Relaxed structures from a DFT study of SiI3 adsorbed on Cu(111)

They can include metastable forms and reference structures, such as a clean host or a free molecule. Learned potentials proposed many of the starting structures, and made any amorphous part.

A slab (Cu64I3Si), relaxed in rev-vdW-DF2 with the first 32 atoms held:
68
Lattice="10.2041 0 0 -5.102 8.837 0 0 0 22.5" pbc="T T F"
Cu 1.276 0.736 6
Cu 3.826 0.736 6
Cu 6.378 0.736 6
Cu 8.929 0.736 6
Cu 0 2.946 6
Cu 2.551 2.946 6
Cu 5.102 2.946 6
Cu 7.653 2.946 6
Cu -1.276 5.155 6
Cu 1.275 5.155 6
Cu 3.826 5.155 6
Cu 6.378 5.155 6
Cu -2.551 7.364 6
Cu 0 7.364 6
Cu 2.551 7.364 6
Cu 5.102 7.364 6
Cu 0 0 8.083
Cu 2.551 0 8.083
Cu 5.102 0 8.083
Cu 7.653 0 8.083
Cu -1.276 2.209 8.083
Cu 1.275 2.209 8.083
Cu 3.826 2.209 8.083
Cu 6.378 2.209 8.083
Cu -2.551 4.418 8.083
Cu 0 4.418 8.083
Cu 2.551 4.418 8.083
Cu 5.102 4.418 8.083
Cu -3.827 6.628 8.083
Cu -1.276 6.628 8.083
Cu 1.276 6.628 8.083
Cu 3.826 6.628 8.083
Cu -0.033 1.495 10.147
Cu 5.072 1.49 10.088
Cu -2.582 5.91 10.147
Cu 2.516 5.909 10.147
Cu 5.071 5.909 10.145
Cu -3.857 8.119 10.145
Cu 3.792 8.121 10.146
Cu 2.515 1.507 10.157
Cu 7.622 1.511 10.16
Cu -1.318 3.698 10.165
Cu 1.251 3.696 10.167
Cu 3.779 3.696 10.157
Cu 6.36 3.696 10.159
Cu -0.035 5.92 10.165
Cu -1.296 8.109 10.158
Cu 1.227 8.109 10.161
Cu 3.783 0.752 12.144
Cu 5.067 2.976 12.145
Cu 1.228 0.753 12.201
Cu 6.343 0.756 12.154
Cu 8.897 0.751 12.203
Cu -0.044 2.968 12.203
Cu -1.32 5.18 12.201
Cu 1.234 5.182 12.203
Cu 3.789 5.189 12.201
Cu 6.335 5.192 12.204
Cu -2.604 7.383 12.204
Cu 2.523 7.384 12.203
Cu 5.062 7.388 12.217
Cu 2.488 2.982 12.317
Cu 7.63 2.981 12.316
Cu -0.042 7.366 12.317
Si 4.998 1.535 14.079
I 7.129 2.747 15.1
I 2.875 2.759 15.109
I -0.102 7.915 15.093

A slab (Cu64I3Si), relaxed in rev-vdW-DF2 with the first 32 atoms held:
68
Lattice="10.2041 0 0 -5.102 8.837 0 0 0 22.5" pbc="T T F"
Cu 1.276 0.736 6
Cu 3.826 0.736 6
Cu 6.378 0.736 6
Cu 8.929 0.736 6
Cu 0 2.946 6
Cu 2.551 2.946 6
Cu 5.102 2.946 6
Cu 7.653 2.946 6
Cu -1.276 5.155 6
Cu 1.275 5.155 6
Cu 3.826 5.155 6
Cu 6.378 5.155 6
Cu -2.551 7.364 6
Cu 0 7.364 6
Cu 2.551 7.364 6
Cu 5.102 7.364 6
Cu 0 0 8.083
Cu 2.551 0 8.083
Cu 5.102 0 8.083
Cu 7.653 0 8.083
Cu -1.276 2.209 8.083
Cu 1.275 2.209 8.083
Cu 3.826 2.209 8.083
Cu 6.378 2.209 8.083
Cu -2.551 4.418 8.083
Cu 0 4.418 8.083
Cu 2.551 4.418 8.083
Cu 5.102 4.418 8.083
Cu -3.827 6.628 8.083
Cu -1.276 6.628 8.083
Cu 1.276 6.628 8.083
Cu 3.826 6.628 8.083
Cu -0.03 1.491 10.145
Cu 7.619 1.492 10.146
Cu -1.308 3.704 10.146
Cu 3.797 3.699 10.087
Cu -3.857 8.118 10.146
Cu 1.241 8.117 10.146
Cu 3.796 8.118 10.145
Cu 2.531 1.481 10.159
Cu 5.053 1.48 10.16
Cu 1.241 3.716 10.157
Cu 6.346 3.72 10.16
Cu -2.593 5.907 10.165
Cu -0.024 5.905 10.167
Cu 2.504 5.904 10.157
Cu 5.085 5.905 10.159
Cu -1.31 8.129 10.165
Cu 2.508 2.961 12.144
Cu 3.791 5.184 12.146
Cu 1.223 0.754 12.204
Cu 6.35 0.756 12.203
Cu 8.889 0.759 12.217
Cu -0.047 2.961 12.201
Cu 5.068 2.965 12.153
Cu 7.622 2.96 12.203
Cu -1.319 5.177 12.203
Cu -2.594 7.39 12.201
Cu -0.04 7.391 12.203
Cu 2.514 7.397 12.201
Cu 5.06 7.401 12.204
Cu 3.785 0.739 12.318
Cu 1.214 5.19 12.319
Cu 6.355 5.19 12.317
Si 3.726 3.735 14.078
I 3.746 1.285 15.1
I 1.605 4.955 15.112
I 5.85 4.965 15.093

A slab (Cu64I3Si), relaxed in rev-vdW-DF2 with the first 32 atoms held:
68
Lattice="10.2041 0 0 -5.102 8.837 0 0 0 22.5" pbc="T T F"
Cu 1.276 0.736 6
Cu 3.826 0.736 6
Cu 6.378 0.736 6
Cu 8.929 0.736 6
Cu 0 2.946 6
Cu 2.551 2.946 6
Cu 5.102 2.946 6
Cu 7.653 2.946 6
Cu -1.276 5.155 6
Cu 1.275 5.155 6
Cu 3.826 5.155 6
Cu 6.378 5.155 6
Cu -2.551 7.364 6
Cu 0 7.364 6
Cu 2.551 7.364 6
Cu 5.102 7.364 6
Cu 0 0 8.083
Cu 2.551 0 8.083
Cu 5.102 0 8.083
Cu 7.653 0 8.083
Cu -1.276 2.209 8.083
Cu 1.275 2.209 8.083
Cu 3.826 2.209 8.083
Cu 6.378 2.209 8.083
Cu -2.551 4.418 8.083
Cu 0 4.418 8.083
Cu 2.551 4.418 8.083
Cu 5.102 4.418 8.083
Cu -3.827 6.628 8.083
Cu -1.276 6.628 8.083
Cu 1.276 6.628 8.083
Cu 3.826 6.628 8.083
Cu -0.035 1.497 10.148
Cu 2.52 1.492 10.144
Cu 5.068 1.492 10.14
Cu -1.308 3.69 10.144
Cu 3.794 3.699 10.144
Cu -2.591 5.915 10.143
Cu -0.023 5.915 10.144
Cu 2.513 5.91 10.148
Cu 5.076 5.907 10.149
Cu -3.853 8.116 10.149
Cu 3.791 8.121 10.129
Cu 7.621 1.5 10.15
Cu 1.23 3.708 10.179
Cu 6.353 3.706 10.179
Cu -1.309 8.11 10.179
Cu 1.236 8.115 10.15
Cu -1.313 5.177 12.124
Cu 8.885 0.741 12.184
Cu 1.24 0.764 12.195
Cu 3.785 0.773 12.213
Cu 6.329 0.764 12.192
Cu -0.03 2.959 12.24
Cu 2.52 2.964 12.211
Cu 5.049 2.963 12.213
Cu 7.598 2.958 12.24
Cu 1.249 5.174 12.24
Cu 3.785 5.172 12.195
Cu 6.32 5.175 12.239
Cu -2.597 7.404 12.239
Cu -0.038 7.406 12.24
Cu 2.526 7.399 12.184
Cu 5.041 7.4 12.185
I -1.327 2.857 14.739
I -3.332 6.343 14.731
I 0.689 6.349 14.739
Si -1.317 5.179 16.075

A slab (Cu64I3Si), relaxed in rev-vdW-DF2 with the first 32 atoms held:
68
Lattice="10.2041 0 0 -5.102 8.837 0 0 0 22.5" pbc="T T F"
Cu 1.276 0.736 6
Cu 3.826 0.736 6
Cu 6.378 0.736 6
Cu 8.929 0.736 6
Cu 0 2.946 6
Cu 2.551 2.946 6
Cu 5.102 2.946 6
Cu 7.653 2.946 6
Cu -1.276 5.155 6
Cu 1.275 5.155 6
Cu 3.826 5.155 6
Cu 6.378 5.155 6
Cu -2.551 7.364 6
Cu 0 7.364 6
Cu 2.551 7.364 6
Cu 5.102 7.364 6
Cu 0 0 8.083
Cu 2.551 0 8.083
Cu 5.102 0 8.083
Cu 7.653 0 8.083
Cu -1.276 2.209 8.083
Cu 1.275 2.209 8.083
Cu 3.826 2.209 8.083
Cu 6.378 2.209 8.083
Cu -2.551 4.418 8.083
Cu 0 4.418 8.083
Cu 2.551 4.418 8.083
Cu 5.102 4.418 8.083
Cu -3.827 6.628 8.083
Cu -1.276 6.628 8.083
Cu 1.276 6.628 8.083
Cu 3.826 6.628 8.083
Cu 7.654 1.473 10.149
Cu -1.305 3.681 10.112
Cu -2.579 5.907 10.146
Cu -0.046 5.917 10.134
Cu -1.308 8.123 10.128
Cu 1.285 8.128 10.12
Cu -0.025 1.471 10.16
Cu 2.521 1.51 10.16
Cu 5.071 1.5 10.159
Cu 1.25 3.72 10.18
Cu 3.788 3.705 10.168
Cu 6.336 3.69 10.156
Cu 2.506 5.907 10.205
Cu 5.054 5.906 10.181
Cu -3.84 8.094 10.183
Cu 3.814 8.106 10.168
Cu 0.04 7.557 12.13
Cu 1.26 0.747 12.197
Cu 3.773 0.774 12.204
Cu 6.36 0.812 12.184
Cu -0.055 2.945 12.198
Cu 7.593 2.924 12.192
Cu 5.072 2.961 12.243
Cu -1.411 5.017 12.166
Cu 6.332 5.164 12.202
Cu 8.908 0.779 12.255
Cu 2.45 2.976 12.258
Cu 1.106 5.236 12.314
Cu 3.75 5.189 12.255
Cu -2.501 7.344 12.325
Cu 2.508 7.399 12.258
Cu 5.13 7.373 12.252
Si -0.753 6.353 13.811
I 3.786 3.649 14.479
I 3.854 8.106 14.482
I -0.523 6.38 16.261

A slab (Cu64I3Si), relaxed in rev-vdW-DF2 with the first 32 atoms held:
68
Lattice="10.2041 0 0 -5.102 8.837 0 0 0 22.5" pbc="T T F"
Cu 1.276 0.736 6
Cu 3.826 0.736 6
Cu 6.378 0.736 6
Cu 8.929 0.736 6
Cu 0 2.946 6
Cu 2.551 2.946 6
Cu 5.102 2.946 6
Cu 7.653 2.946 6
Cu -1.276 5.155 6
Cu 1.275 5.155 6
Cu 3.826 5.155 6
Cu 6.378 5.155 6
Cu -2.551 7.364 6
Cu 0 7.364 6
Cu 2.551 7.364 6
Cu 5.102 7.364 6
Cu 0 0 8.083
Cu 2.551 0 8.083
Cu 5.102 0 8.083
Cu 7.653 0 8.083
Cu -1.276 2.209 8.083
Cu 1.275 2.209 8.083
Cu 3.826 2.209 8.083
Cu 6.378 2.209 8.083
Cu -2.551 4.418 8.083
Cu 0 4.418 8.083
Cu 2.551 4.418 8.083
Cu 5.102 4.418 8.083
Cu -3.827 6.628 8.083
Cu -1.276 6.628 8.083
Cu 1.276 6.628 8.083
Cu 3.826 6.628 8.083
Cu -0.029 1.494 10.142
Cu 5.067 1.489 10.142
Cu 7.619 1.485 10.144
Cu -1.303 3.701 10.145
Cu 1.243 3.695 10.143
Cu 6.343 3.704 10.144
Cu -2.585 5.913 10.143
Cu 5.073 5.913 10.142
Cu 1.237 8.12 10.142
Cu 2.516 1.501 10.153
Cu 3.787 3.709 10.164
Cu -0.023 5.913 10.163
Cu 2.517 5.908 10.177
Cu -3.868 8.113 10.152
Cu -1.3 8.117 10.153
Cu 3.793 8.114 10.162
Cu 1.234 0.758 12.198
Cu 3.784 0.76 12.201
Cu 6.334 0.791 12.196
Cu 8.889 0.774 12.194
Cu -0.065 2.949 12.199
Cu 2.523 2.953 12.239
Cu 5.07 2.96 12.195
Cu 7.613 2.969 12.205
Cu -1.329 5.174 12.195
Cu 1.224 5.154 12.206
Cu 3.813 5.179 12.207
Cu 6.366 5.168 12.199
Cu -2.593 7.391 12.2
Cu -0.061 7.38 12.239
Cu 2.494 7.411 12.202
Cu 5.067 7.407 12.237
I 1.395 3.871 14.731
I 4.818 5.976 14.73
I 1.29 7.889 14.729
Si 2.5 5.91 16.082

A slab (Cu64I3Si), relaxed in rev-vdW-DF2 with the first 32 atoms held:
68
Lattice="10.2041 0 0 -5.102 8.837 0 0 0 22.5" pbc="T T F"
Cu 1.276 0.736 6
Cu 3.826 0.736 6
Cu 6.378 0.736 6
Cu 8.929 0.736 6
Cu 0 2.946 6
Cu 2.551 2.946 6
Cu 5.102 2.946 6
Cu 7.653 2.946 6
Cu -1.276 5.155 6
Cu 1.275 5.155 6
Cu 3.826 5.155 6
Cu 6.378 5.155 6
Cu -2.551 7.364 6
Cu 0 7.364 6
Cu 2.551 7.364 6
Cu 5.102 7.364 6
Cu 0 0 8.083
Cu 2.551 0 8.083
Cu 5.102 0 8.083
Cu 7.653 0 8.083
Cu -1.276 2.209 8.083
Cu 1.275 2.209 8.083
Cu 3.826 2.209 8.083
Cu 6.378 2.209 8.083
Cu -2.551 4.418 8.083
Cu 0 4.418 8.083
Cu 2.551 4.418 8.083
Cu 5.102 4.418 8.083
Cu -3.827 6.628 8.083
Cu -1.276 6.628 8.083
Cu 1.276 6.628 8.083
Cu 3.826 6.628 8.083
Cu -0.039 1.484 10.144
Cu 2.519 1.491 10.134
Cu 5.081 1.486 10.147
Cu 3.79 3.699 10.139
Cu 2.513 5.911 10.138
Cu 3.779 8.12 10.144
Cu 7.629 1.492 10.154
Cu -1.312 3.702 10.173
Cu 1.248 3.714 10.154
Cu 6.356 3.704 10.171
Cu -2.577 5.911 10.164
Cu -0.029 5.906 10.173
Cu 5.083 5.906 10.153
Cu -3.843 8.112 10.153
Cu -1.31 8.109 10.165
Cu 1.251 8.126 10.167
Cu 1.248 0.775 12.21
Cu 3.779 0.775 12.202
Cu 6.306 0.784 12.228
Cu 8.908 0.752 12.24
Cu -0.021 2.955 12.182
Cu 2.513 2.956 12.203
Cu 5.033 2.969 12.194
Cu 7.607 2.974 12.225
Cu 1.24 5.139 12.237
Cu -1.299 5.165 12.232
Cu 3.79 5.154 12.183
Cu -0.045 7.408 12.201
Cu 2.511 7.384 12.224
Cu 5.063 7.398 12.187
Cu 6.302 5.171 12.251
Cu -2.587 7.425 12.251
Si 3.995 7.974 14.192
I -2.603 5.913 14.486
I 7.67 1.552 14.641
I 1.652 6.376 14.631
